Relaxed structures: Fm-3m SnTe(100) on Pnna GeAsSe(001)

5 cells of SnTe(100) on 2 of GeAsSe(001), with [031] along [100]; the film is strained by +1.7% and +1.6% in the plane and −0.1% along its normal. The learned potential PET-MAD placed the film on the substrate, for up to three pairs of terminations. DFT then relaxed up to 6 Å on each side of the interface, with the rest of the substrate held and the rest of the film rigid, and the same atoms of each slab alone.

The interface (32 As, 32 Ge, 32 Se, 35 Sn and 35 Te atoms), relaxed in r2SCAN+rVV10:
166
Lattice="10.1823 0 0 0 10.1889 0 0 0 57.6" pbc="T T F"
Se 4.739 1.583 7.109
Se 9.83 1.583 7.109
Se 2.9 8.609 7.107
Se 7.992 8.609 7.107
As 2.148 4.232 7.385
As 7.239 4.232 7.385
As 0.402 5.965 7.383
As 5.493 5.965 7.383
Ge 3.823 0 8.591
Ge 8.914 0 8.591
Ge 1.03 2.556 8.783
Ge 6.122 2.556 8.783
Ge 1.521 7.64 8.785
Ge 6.612 7.64 8.785
Ge 3.821 5.096 8.987
Ge 8.912 5.096 8.987
As 2.145 0.879 10.183
As 7.237 0.879 10.183
As 0.406 9.315 10.189
As 5.497 9.315 10.189
Se 4.718 3.491 10.463
Se 9.809 3.491 10.463
Se 2.925 6.698 10.463
Se 8.016 6.698 10.463
Se 2.181 3.502 13.086
Se 7.272 3.502 13.086
Se 0.365 6.687 13.086
Se 5.456 6.687 13.086
As 4.691 0.873 13.321
As 9.783 0.873 13.321
As 2.945 9.316 13.321
As 8.037 9.316 13.321
Ge 1.273 5.094 14.572
Ge 6.364 5.094 14.572
Ge 3.595 2.547 14.747
Ge 8.687 2.547 14.747
Ge 4.041 7.642 14.747
Ge 9.133 7.642 14.747
Ge 1.273 0 14.923
Ge 6.364 0 14.923
As 4.691 4.222 16.174
As 9.783 4.222 16.174
As 2.945 5.967 16.174
As 8.037 5.967 16.174
Se 2.181 1.592 16.409
Se 7.272 1.592 16.409
Se 0.365 8.597 16.409
Se 5.456 8.597 16.409
Se 4.726 1.592 19.007
Se 9.818 1.592 19.007
Se 2.91 8.597 19.007
Se 8.002 8.597 19.007
As 2.146 4.222 19.242
As 7.237 4.222 19.242
As 0.4 5.967 19.242
As 5.491 5.967 19.242
Ge 3.818 0 20.493
Ge 8.909 0 20.493
Ge 1.05 2.547 20.669
Ge 6.141 2.547 20.669
Ge 1.496 7.642 20.669
Ge 6.587 7.642 20.669
Ge 3.818 5.094 20.844
Ge 8.909 5.094 20.844
As 2.146 0.873 22.095
As 7.237 0.873 22.095
As 0.4 9.316 22.095
As 5.491 9.316 22.095
Se 4.726 3.502 22.33
Se 9.818 3.502 22.33
Se 2.91 6.687 22.33
Se 8.002 6.687 22.33
Se 2.119 3.526 24.926
Se 7.323 3.564 24.896
Se 0.355 6.704 25.015
Se 5.461 6.729 24.974
As 4.67 0.838 25.131
As 9.78 0.876 25.206
As 2.933 9.279 25.192
As 8.05 9.312 25.221
Ge 6.383 5.106 26.412
Ge 3.586 2.546 26.52
Ge 1.269 5.094 26.475
Ge 8.686 2.591 26.586
Ge 4.049 7.647 26.655
Ge 9.125 7.65 26.682
Ge 1.279 -0.001 26.792
Ge 6.347 0.026 26.763
As 4.715 4.164 27.977
As 9.763 4.226 28.078
As 2.987 5.921 28.06
As 8.006 5.961 28.078
Se 2.229 1.599 28.236
Se 7.238 1.657 28.221
Se 0.385 8.616 28.322
Se 5.432 8.681 28.305
Te 5.635 4.379 31.528
Te 9.707 6.405 31.507
Te 3.564 8.429 31.517
Te 7.662 0.244 31.55
Sn 4.806 1.41 31.579
Te 1.532 2.343 31.587
Sn 8.883 3.454 31.575
Sn 2.739 5.507 31.586
Sn 6.82 7.499 31.618
Sn 0.693 9.572 31.649
Sn 5.699 4.408 34.544
Sn 3.653 8.473 34.547
Sn 7.726 0.318 34.562
Te 4.606 1.305 34.565
Sn 1.616 2.378 34.587
Te 8.678 3.344 34.571
Te 2.573 5.384 34.602
Sn 9.775 6.437 34.564
Te 6.647 7.414 34.6
Te 0.533 9.45 34.639
Te 7.68 0.299 37.857
Sn 4.625 1.318 37.857
Te 1.571 2.337 37.857
Sn 8.698 3.356 37.857
Te 5.644 4.375 37.857
Sn 2.589 5.394 37.857
Te 9.717 6.412 37.857
Sn 6.662 7.431 37.857
Te 3.607 8.45 37.857
Sn 0.552 9.469 37.857
Sn 7.68 0.299 41.024
Te 4.625 1.318 41.024
Sn 1.571 2.337 41.024
Te 8.698 3.356 41.024
Sn 5.644 4.375 41.024
Te 2.589 5.394 41.024
Sn 9.717 6.412 41.024
Te 6.662 7.431 41.024
Sn 3.607 8.45 41.024
Te 0.552 9.469 41.024
Te 7.68 0.299 44.19
Sn 4.625 1.318 44.19
Te 1.571 2.337 44.19
Sn 8.698 3.356 44.19
Te 5.644 4.375 44.19
Sn 2.589 5.394 44.19
Te 9.717 6.412 44.19
Sn 6.662 7.431 44.19
Te 3.607 8.45 44.19
Sn 0.552 9.469 44.19
Te 4.596 1.268 47.434
Te 8.669 3.306 47.434
Te 2.56 5.344 47.434
Te 6.633 7.381 47.434
Te 0.523 9.419 47.434
Sn 7.669 0.292 47.487
Sn 1.56 2.329 47.487
Sn 5.633 4.367 47.487
Sn 9.706 6.405 47.487
Sn 3.596 8.443 47.487
Sn 4.669 1.424 50.428
Sn 8.742 3.462 50.428
Sn 2.633 5.499 50.428
Sn 6.706 7.537 50.428
Sn 0.596 9.575 50.428
Te 7.648 0.218 50.509
Te 1.538 2.256 50.509
Te 5.611 4.294 50.509
Te 9.684 6.331 50.509
Te 3.575 8.369 50.509

The strained slab of Fm-3m SnTe(100) alone (35 Sn and 35 Te atoms), relaxed in r2SCAN+rVV10:
70
Lattice="10.1823 0 0 0 10.1889 0 0 0 32" pbc="T T F"
Te 7.755 0.217 6.522
Te 1.648 2.256 6.523
Te 5.719 4.297 6.522
Te 9.791 6.334 6.522
Te 3.682 8.371 6.523
Sn 4.613 1.468 6.602
Sn 8.687 3.504 6.599
Sn 2.575 5.544 6.602
Sn 6.648 7.582 6.6
Sn 0.54 9.62 6.601
Sn 7.719 0.324 9.545
Sn 1.611 2.362 9.545
Sn 5.682 4.4 9.545
Sn 9.755 6.438 9.543
Sn 3.646 8.477 9.544
Te 4.683 1.266 9.592
Te 8.755 3.304 9.591
Te 2.645 5.343 9.592
Te 6.718 7.38 9.591
Te 0.609 9.417 9.591
Te 7.723 0.326 12.826
Sn 4.668 1.345 12.826
Te 1.613 2.364 12.826
Sn 8.741 3.383 12.826
Te 5.686 4.402 12.826
Sn 2.632 5.421 12.826
Te 9.759 6.44 12.826
Sn 6.705 7.459 12.826
Te 3.65 8.477 12.826
Sn 0.595 9.496 12.826
Sn 7.723 0.326 15.993
Te 4.668 1.345 15.993
Sn 1.613 2.364 15.993
Te 8.741 3.383 15.993
Sn 5.686 4.402 15.993
Te 2.632 5.421 15.993
Sn 9.759 6.44 15.993
Te 6.705 7.459 15.993
Sn 3.65 8.477 15.993
Te 0.595 9.496 15.993
Te 7.723 0.326 19.159
Sn 4.668 1.345 19.159
Te 1.613 2.364 19.159
Sn 8.741 3.383 19.159
Te 5.686 4.402 19.159
Sn 2.632 5.421 19.159
Te 9.759 6.44 19.159
Sn 6.705 7.459 19.159
Te 3.65 8.477 19.159
Sn 0.595 9.496 19.159
Te 4.639 1.296 22.403
Te 8.712 3.333 22.403
Te 2.602 5.371 22.403
Te 6.675 7.409 22.403
Te 0.566 9.447 22.403
Sn 7.712 0.319 22.456
Sn 1.603 2.357 22.456
Sn 5.675 4.394 22.456
Sn 9.748 6.432 22.456
Sn 3.639 8.47 22.456
Sn 4.712 1.451 25.397
Sn 8.785 3.489 25.397
Sn 2.675 5.527 25.397
Sn 6.748 7.565 25.397
Sn 0.639 9.602 25.397
Te 7.69 0.245 25.478
Te 1.581 2.283 25.478
Te 5.654 4.321 25.478
Te 9.726 6.359 25.478
Te 3.617 8.396 25.478
